Relaxed structures: amorphous Si40Al30W30

A learned potential made each cell by melting and quenching, and DFT then relaxed it at 0 K.

A cell of the glass, with its volume free (30 Al, 40 Si and 30 W atoms), relaxed in r2SCAN:
100
Lattice="11.4902 0 0 0 11.4902 0 0 0 11.4902" pbc="T T T"
Al 9.329 3.053 0.526
Si 3.716 10.698 0.499
Si 5.471 8.332 0.657
W 4.47 3.67 0.792
Al 7.01 4.781 0.784
W 3.036 8.169 1.046
Al 0.06 1.182 1.165
Si 7.051 9.996 1.185
Al 8.713 0.548 1.269
Al 5.98 0.978 1.311
W 7.749 7.363 1.418
Si 1.993 3.375 1.571
Al 4.695 6.172 1.719
Si 9.434 9.279 1.66
Si 10.236 6.625 1.99
Al 0.489 8.547 2.026
Si 11.068 4.343 2.07
Si 3.532 1.215 2.165
W 1.831 10.907 2.325
Si 7.369 2.798 2.529
W 4.938 10.242 2.553
W 9.878 2.265 2.913
Al 2.249 6.435 3.104
Al 10.449 11.105 3.098
Si 6.141 7.983 3.202
Al 3.657 4.109 3.335
W 6.48 5.151 3.341
Si 2.893 8.945 3.431
Si 8.902 4.524 3.458
W 7.914 9.67 3.642
Si 0.857 1.366 3.714
W 5.265 2.064 3.666
Al 8.681 7.058 3.917
W 1.077 3.87 4.004
Si 6.862 0.264 4.296
Al 3.613 0.002 4.513
Al 0.221 7.197 4.625
W 0.891 10.265 4.691
Si 4.683 6.424 4.791
Si 10.174 9.123 4.822
W 7.83 2.792 5.038
Si 4.766 9.114 5.041
Si 10.504 5.006 5.232
Al 10.525 2.345 5.443
Al 5.341 4.015 5.422
W 9.175 0.012 5.455
Al 2.867 2.472 5.532
W 2.662 7.725 5.523
W 6.802 7.533 5.634
Si 2.246 5.322 5.796
Si 7.761 5.266 5.832
Si 5.86 1.477 6.08
Si 1.012 0.528 6.504
W 9.629 7.054 6.505
Si 8.43 9.254 6.454
W 6.303 10.445 6.474
Si 1.975 9.653 6.877
Al 0.635 3.676 7.01
Al 3.766 0.046 7.212
Si 8.256 1.62 7.228
W 10.887 9.818 7.199
W 9.419 3.973 7.286
W 4.737 5.853 7.251
Al 0.66 7.061 7.267
Al 6.804 3.693 7.627
Si 4.286 3.417 7.739
Si 5.913 8.252 7.805
W 10.699 1.346 7.897
Si 3.217 7.628 7.97
W 2.333 2.106 8.337
W 7.392 6.228 8.317
Al 2.411 5.1 8.402
W 8.381 10.867 8.411
W 5.783 1.338 8.566
Al 10.188 5.984 8.817
Si 9.279 8.387 8.757
W 1.614 11.001 8.898
Si 5.984 10.359 9.066
Si 0.425 8.626 9.255
Si 10.537 3.438 9.471
Al 10.662 10.806 9.627
Si 3.907 0.057 9.814
Al 5.512 4.736 9.829
Al 4.89 7.215 9.857
Al 8.592 1.392 9.963
W 8.149 4.035 9.982
Al 2.922 9.038 10.003
Si 0.357 1.49 10.076
Si 4.132 2.536 10.094
W 7.207 8.542 10.279
Al 1.546 3.834 10.518
Si 8.302 6.312 10.748
Si 6.437 2.471 10.891
Si 8.804 10.286 10.956
Si 3.262 5.717 11.187
Si 1.143 7.374 11.217
Al 10.811 5.29 11.259
W 10.214 7.905 11.254
W 2.386 1.438 11.429
Al 1.012 10.291 11.431

A cell of the glass, with its volume free (30 Al, 40 Si and 30 W atoms), relaxed in r2SCAN:
100
Lattice="11.5127 0 0 0 11.5127 0 0 0 11.5127" pbc="T T T"
Si 10.203 2.845 0.112
W 2.534 6.989 0.147
Al 1.272 2.512 0.414
Si 4.015 1.056 0.562
W 6.64 0.837 0.738
Si 10.139 8.66 0.841
Si 6.527 5.244 0.87
Al 8.99 11.504 1.081
Al 11.391 6.411 1.176
W 8.456 6.947 1.313
Si 2.076 10.543 1.265
Al 6.406 9.743 1.507
Si 1.721 4.793 1.562
W 4.222 5.587 1.705
Si 3.628 3.112 1.901
Si 1.248 8.38 1.92
Si 8.485 2.698 2.114
Si 6.006 2.814 2.085
Al 10.995 1.631 2.19
W 11.19 10.483 2.207
Si 6.198 7.284 2.425
W 3.886 8.454 2.363
W 2.18 1.16 2.476
Al 4.579 11.213 2.676
Al 9.543 5.167 2.837
Al 8.758 9.352 2.967
Al 7.206 0.291 3.242
W 6.939 4.787 3.29
W 2.059 6.452 3.354
W 10.819 7.609 3.443
Al 2.157 10.168 3.652
Si 0.788 2.701 3.987
Si 4.031 4.54 3.959
Si 9.928 0.305 4.131
Al 8.165 7.081 4.068
W 9.75 2.99 4.243
W 6.265 9.338 4.242
Al 4.091 1.882 4.311
Al 11.438 5.115 4.543
W 5.245 6.643 4.646
Si 7.282 2.698 4.655
Si 11.365 9.783 4.676
Si 3.383 8.306 4.796
Al 1.822 0.669 5.073
Si 8.187 10.714 5.385
Si 0.77 7.487 5.452
Al 4.253 10.72 5.487
W 6.215 0.773 5.589
W 2.374 5.276 5.764
Al 7.402 5.221 5.947
Si 11.008 1.724 5.964
W 5.246 3.703 6
Al 9.732 8.214 6.038
Si 1.599 2.891 6.236
Si 7.094 7.932 6.19
W 1.891 9.773 6.297
Si 9.709 4.299 6.491
Al 8.568 1.623 6.745
W 10.466 10.869 6.738
W 3.469 1.388 6.983
W 4.769 8.569 6.964
Si 2.51 7.394 7.115
Si 0.229 5.494 7.181
Al 4.591 5.97 7.221
Si 3.371 3.809 7.574
Si 6.033 10.728 7.614
Si 5.781 1.804 7.717
Al 1.042 0.885 7.768
W 0.048 7.883 8.01
Si 3.424 10.593 8.056
Si 8.384 10.949 8.17
Al 6.255 4.205 8.45
Al 9.317 6.691 8.559
Al 6.416 7.275 8.6
Si 0.794 10.143 8.594
Al 9 3.608 8.892
W 2.218 5.64 8.879
W 2.784 8.345 9.409
Si 5.114 9.27 9.35
Al 2.945 2.412 9.548
Al 0.219 4.158 9.487
Al 9.926 9.477 9.516
W 4.65 0.431 9.716
Si 6.701 1.733 9.846
Si 11.503 1.76 9.835
W 9.064 1.019 9.99
W 7.542 5.641 10.158
Si 4.693 5.707 10.2
Si 0.323 6.723 10.211
Al 2.023 0.014 10.314
Al 7.107 10.552 10.396
Si 8.101 8.106 10.664
Si 2.794 4.44 11.006
W 0.706 9.237 10.966
Si 9.822 5.247 11.062
W 5.103 3.305 11.245
Si 10.972 11.323 11.206
Al 7.82 3.237 11.322
W 5.647 7.691 11.421
W 3.967 9.725 11.441

A cell of the glass, with its volume free (30 Al, 40 Si and 30 W atoms), relaxed in r2SCAN:
100
Lattice="11.5131 0 0 0 11.5131 0 0 0 11.5131" pbc="T T T"
Al 4.863 4.66 0.048
Al 9.688 6.398 0.162
Si 9.876 2.313 0.29
Si 1.06 10.177 0.618
Si 6.604 0.159 0.665
Al 7.474 2.886 0.717
Al 0.679 7.042 0.742
W 10.144 8.902 0.671
Si 5.49 7.053 0.93
Al 9.034 11.425 1.044
Al 2.624 0.913 1.071
W 4.979 2.175 1.218
W 11.224 4.38 1.261
Al 3.217 6.119 1.609
Al 3.8 9.726 1.617
W 0.193 1.333 1.684
Si 8.884 4.88 1.994
W 2.48 3.618 2.104
Si 6.264 9.643 2.164
Si 7.018 6.24 2.51
Si 8.302 8.471 2.483
Si 11.014 10.443 2.485
Si 4.933 4.301 2.663
W 9.332 2.539 2.779
Si 1.057 5.569 2.974
Al 10.702 7.563 3
W 1.933 10.73 3.041
Si 4.248 0.553 3.111
Al 6.717 2.14 3.223
Al 2.24 8.084 3.188
Si 0.189 3.123 3.352
Si 9.168 0.117 3.46
Al 4.984 7.446 3.513
Si 2.08 1.616 3.61
Si 8.098 4.065 4.23
W 10.391 5.099 4.215
W 4.74 9.899 4.229
W 3.24 5.598 4.34
W 11.346 0.807 4.539
W 4.148 2.75 4.493
Al 8.36 6.85 4.471
Al 7.486 10.168 4.573
W 6.036 5.301 4.712
Al 0.235 9.49 4.802
W 0.833 6.856 5.09
Al 5.728 0.601 5.269
W 8.342 1.338 5.422
W 1.425 3.675 5.394
Si 10.378 2.908 5.492
Si 2.535 10.314 5.519
Si 3.423 7.875 5.596
Si 6.376 2.932 5.831
Si 2.625 1.392 6.086
Al 5.988 8.662 6.132
Si 10.13 6.59 6.28
Si 3.906 4.343 6.418
Si 8.767 8.651 6.38
Si 10.025 11.087 6.406
W 8.561 4.332 6.667
Si 7.299 6.507 6.787
W 1.897 5.728 7.104
Al 4.346 10.939 7.12
W 0.381 1.413 7.242
Al 1.269 8.508 7.155
W 4.842 6.582 7.289
W 4.565 2.2 7.545
Al 6.86 0.933 7.701
Si 9.253 1.887 7.665
W 10.994 4.204 7.686
Si 6.275 4.332 7.792
Al 1.932 3.335 8.255
Si 0.139 10.559 8.376
Si 2.726 0.962 8.538
W 7.559 8.404 8.597
Al 4.956 8.868 8.567
Si 9.012 10.531 8.555
Al 8.983 6.102 8.861
Si 0.256 6.4 8.931
Si 2.893 7.134 8.884
W 4.134 4.698 8.997
Al 8.359 3.591 9.258
Si 10.839 1.972 9.433
Al 2.964 10.059 9.513
Si 6.846 10.679 9.65
Si 9.873 8.425 9.7
Al 5.974 2.462 9.903
Al 5.916 6.659 9.883
W 0.923 8.625 9.922
W 8.377 1.108 10.049
W 1.177 0.419 10.278
Al 10.886 4.463 10.275
W 2.027 5.303 10.515
W 3.457 2.585 10.563
Si 10.39 10.957 10.556
Al 4.464 0.185 10.873
Si 7.653 5.198 11.044
W 5.481 9.257 11.144
Al 3.108 7.921 11.246
Si 7.897 8.65 11.202
Si 1.185 2.825 11.416

A cell of the glass, with its volume free (30 Al, 40 Si and 30 W atoms), relaxed in r2SCAN:
100
Lattice="11.531 0 0 0 11.531 0 0 0 11.531" pbc="T T T"
Si 5.539 7.816 0.087
W 9.659 0.086 0.293
W 3.22 1.356 0.285
W 7.809 2.689 0.326
W 5.112 10.479 0.265
Si 2.533 10.446 0.445
Al 0.626 0.85 0.776
Si 5.711 1.363 0.908
Al 7.614 9.993 0.916
Al 3.12 3.953 1.008
Si 8.738 7.391 1.312
Al 11.339 6.91 1.354
Si 6.175 4.284 1.568
Si 0.588 4.425 1.58
Si 2.58 8.187 1.933
W 0.461 9.814 1.874
W 4.378 6.152 2.009
Si 8.836 1.47 2.379
Al 8.675 4.069 2.439
Si 6.784 6.658 2.432
Al 5.137 8.737 2.416
Si 4.023 1.817 2.644
Si 9.61 10.693 2.577
Si 5.911 11.211 2.723
Al 11.212 2.4 2.837
W 3.31 10.75 2.902
Si 1.917 5.978 2.995
W 6.537 2.242 3.158
Si 10.304 8.395 3.159
W 7.847 9.069 3.27
Si 4.476 4.104 3.361
Si 0.994 0.076 3.498
W 8.892 6.308 3.721
Al 11.069 4.885 3.892
W 1.372 8.614 4.124
W 7.917 0.017 4.307
Al 6.796 4.588 4.535
Si 3.665 6.687 4.468
Si 3.034 1.087 4.72
W 5.983 7.321 4.673
Si 4.332 9.318 4.746
W 9.308 2.875 4.802
W 10.848 10.331 4.841
Si 11.439 1.414 5.205
Si 10.794 7.067 5.181
W 5.387 0.202 5.311
W 4.637 2.913 5.42
W 1.443 6.153 5.457
Al 8.683 8.24 5.545
Si 6.567 9.579 5.549
Si 2.505 4.036 5.728
Si 7.03 2.141 5.751
W 2.449 10.453 5.803
Al 8.883 5.311 6.078
Si 9.352 0.717 6.223
Al 0.008 3.888 6.273
Si 2.791 8.082 6.495
W 1.827 1.889 6.734
W 0.317 8.691 6.786
W 3.956 5.765 6.9
Si 6.42 6.399 6.953
Al 0.335 11.378 7.214
Si 9.081 3.191 7.424
Al 6.115 4.079 7.443
Al 9.563 10.007 7.392
Si 7.121 11.061 7.388
Si 3.668 0.322 7.464
Si 3.817 3.157 7.804
Al 9.775 7.363 7.836
W 7.334 8.549 7.785
W 5.849 1.525 7.987
Al 1.608 6.801 8.298
Al 4.73 7.796 8.279
Al 11.301 2.21 8.449
W 1.602 4.153 8.47
W 8.173 5.456 8.51
Al 2.077 9.779 8.593
W 8.972 0.979 8.793
Al 10.663 4.953 8.833
Si 11.328 8.645 9.199
Si 7.531 3.03 9.294
Al 1.995 1.178 9.402
Al 5.943 9.824 9.447
Al 4.005 5.175 9.462
Si 4.461 0.442 9.849
Al 11.208 11.225 9.789
Al 8.755 9.782 9.857
Si 7.373 7.341 10.09
Al 5.047 2.854 10.367
Si 3.712 8.865 10.352
Si 0.788 5.808 10.513
Al 7.113 0.426 10.605
W 9.881 7.06 10.646
Al 6.724 4.911 10.674
Si 10.242 2.24 10.792
W 1.049 3.293 10.876
W 1.384 8.226 11.056
Si 3.342 6.612 11.303
Al 9.813 4.606 11.517
Si 10.549 9.255 11.528

A cell of the glass, with its volume free (30 Al, 40 Si and 30 W atoms), relaxed in r2SCAN:
100
Lattice="11.5183 0 0 0 11.5183 0 0 0 11.5183" pbc="T T T"
Si 1.548 4.448 0.042
Si 0.333 8.761 0.005
Al 9.434 1.282 0.15
Al 8.584 3.814 0.152
Al 3.239 1.937 0.525
Si 8.563 8.085 0.745
Si 3.787 4.476 0.89
Si 7.708 11.129 0.954
Al 5.322 6.796 1.106
Si 1.436 0.603 1.51
W 0.675 6.4 1.485
Si 10.836 4.355 1.657
Si 2.977 7.331 1.651
Si 5.356 1.072 1.926
W 1.707 9.59 1.9
Si 3.965 10.48 1.908
Si 10.868 10.841 1.956
W 10.82 1.965 2.237
Al 6.667 4.611 2.232
Al 6.221 9.338 2.156
W 9 6.047 2.327
Si 10.837 8.141 2.537
Si 4.041 2.945 2.727
W 8.778 9.563 2.742
Si 8.781 0.673 2.856
Si 8.903 3.44 2.955
W 4.286 5.481 3.139
Al 1.541 2.064 3.499
Si 6.894 2.065 3.524
Si 1.782 4.95 3.632
Al 6.602 6.92 3.568
W 4.176 8.465 3.65
W 1.646 7.51 3.893
Al 10.964 5.863 3.974
Si 2.476 10.32 4.139
Al 5.666 11.27 4.06
W 11.505 9.707 4.42
Si 10.975 0.687 4.457
Al 9.18 7.771 4.575
Al 10.901 3.225 4.749
Si 3.733 0.982 4.8
Al 8.447 5.068 4.792
W 6.878 9.181 4.94
W 3.114 3.329 5.025
Si 5.451 4.426 5.083
Al 9.24 10.631 5.383
W 3.364 6.204 5.522
Al 8.471 2.389 5.552
W 1.541 0.401 5.85
W 5.806 1.953 5.905
Si 11.464 7.619 6.032
Si 4.858 8.16 6.015
W 0.809 5.149 6.059
W 2.318 8.865 6.169
Si 7.064 11.399 6.287
Al 7.396 6.988 6.387
W 4.436 10.623 6.407
Si 1.153 2.762 6.725
W 7.125 4.437 6.947
W 10.482 1.333 7.106
Al 9.866 4.176 7.082
Si 5.226 6.031 7.131
W 11.46 10.101 7.088
Al 9.394 8.335 7.242
W 3.522 1.576 7.397
Al 3.325 4.355 7.446
Si 1.984 6.804 7.518
Al 6.759 9.306 7.647
Si 2.304 10.743 7.979
Al 8.061 2.063 8.106
W 8.98 10.872 8.169
Si 5.558 2.764 8.318
W 6.018 0.302 8.534
W 11.079 6.204 8.493
Si 8.53 5.735 8.684
Si 1.234 4.266 8.888
W 1.314 1.594 8.955
Al 4.395 9.576 9.012
Si 5.953 7.447 9.114
Al 5.87 4.99 9.241
W 1.814 8.53 9.181
Si 10.865 8.913 9.257
Si 10.85 0.218 9.547
Al 10.493 3.168 9.454
Al 3.537 6.476 9.658
Al 8.498 8.22 9.709
Si 3.932 1.165 9.854
W 3.533 3.718 9.973
Si 7.395 10.436 10.156
Si 0.916 6.603 10.524
Al 1.665 10.967 10.618
Al 6.787 1.766 10.761
Al 10.055 5.88 11.037
W 7.41 6.261 10.994
Si 6.09 8.631 11.122
W 9.703 10.152 11.154
Al 3.398 8.95 11.334
Si 5.991 4.008 11.418
W 5.336 11.102 11.411
Si 0.484 2.316 11.464

A cell of the glass, with its volume free (30 Al, 40 Si and 30 W atoms), relaxed in r2SCAN:
100
Lattice="11.5118 0 0 0 11.5118 0 0 0 11.5118" pbc="T T T"
Al 4.016 1.531 0.044
W 10.334 0.24 0.072
W 2.268 3.491 0.241
Al 5.768 9.299 0.261
Al 4.863 4.458 0.372
Si 0.364 7.51 0.474
W 2.499 8.853 0.592
Si 1.045 1.382 0.769
Si 4.468 7.362 1.017
Si 6.881 3.15 1.262
Si 8.807 1.884 1.352
Al 0.306 5.032 1.39
Si 7.22 5.913 1.354
Al 5.979 0.039 1.536
Al 0.703 10.527 1.619
Si 3.26 10.999 1.566
Si 9.646 9.854 1.661
W 9.583 7.327 1.762
W 9.111 4.38 1.967
Al 10.957 2.463 2.521
Al 3.452 4.49 2.53
Al 7.365 8.919 2.484
Al 2.439 2.004 2.733
Si 2.168 7.87 2.882
W 4.666 9.188 2.913
Al 8.423 0.059 3.018
Si 5.368 6.737 3.172
W 6.177 4.442 3.284
Al 11.327 8.465 3.308
Si 10.603 5.691 3.536
Al 6.277 1.788 3.556
Si 4.159 0.235 3.691
Si 1.558 5.664 3.666
Si 0.347 11.143 3.994
Al 8.008 6.091 4.141
Si 6.302 10.604 4.381
W 9.443 3.547 4.538
Al 4.196 3.134 4.629
Si 10.082 1.089 4.668
Si 0.63 2.92 4.653
Si 8.393 8.863 4.736
Si 2.937 8.346 5.005
Al 2.437 0.903 5.369
Al 5.525 8.118 5.353
Si 10.58 9.687 5.366
Si 7.077 3.47 5.515
W 7.748 0.893 5.633
Al 5.559 5.532 5.625
Al 10.231 7.258 5.556
Si 2.755 5.036 5.735
W 0.181 5.122 5.799
Si 1.571 10.159 5.849
W 4.138 10.348 5.948
Si 5.199 1.317 6.119
W 7.817 7.276 6.577
Si 8.986 4.939 6.712
Al 7.019 9.856 6.677
W 10.499 2.544 6.808
Si 1.259 7.511 6.762
W 1.656 2.811 6.932
W 3.687 7.038 7.002
Al 9.733 11.487 7.046
Si 0.604 0.56 7.45
W 4.171 3.605 7.368
Al 7.877 2.497 7.684
W 0.088 9.561 7.808
Si 9.338 8.575 7.884
Si 2.807 9.346 7.9
W 6.475 4.722 8.001
Al 1.804 5.312 8.035
W 10.846 6.483 7.993
Al 3.563 0.841 8.149
Si 5.875 7.305 8.215
Si 5.095 10.213 8.269
Si 7.457 0.118 8.356
Si 0.378 3.323 8.986
W 9.449 3.944 9.112
W 8.257 6.417 9.168
Si 10.303 1.464 9.271
Al 5.551 2.45 9.319
Al 4.164 5.544 9.272
W 7.315 9.153 9.257
Si 2.896 3.065 9.411
Al 9.637 10.505 9.448
W 1.589 7.718 9.489
W 1.314 1.03 9.814
W 4.176 8.501 9.857
W 0.402 5.423 10.242
W 10.175 7.932 10.22
W 5.739 11.489 10.259
Al 7.973 1.717 10.477
Si 0.627 9.985 10.499
Si 3.181 10.842 10.506
Al 7.285 4.335 10.618
W 6.028 6.658 10.719
Si 9.659 5.506 11.273
Si 7.922 10.698 11.341
W 10.739 3.019 11.38
Al 2.632 6.145 11.481
Si 8 7.959 11.457
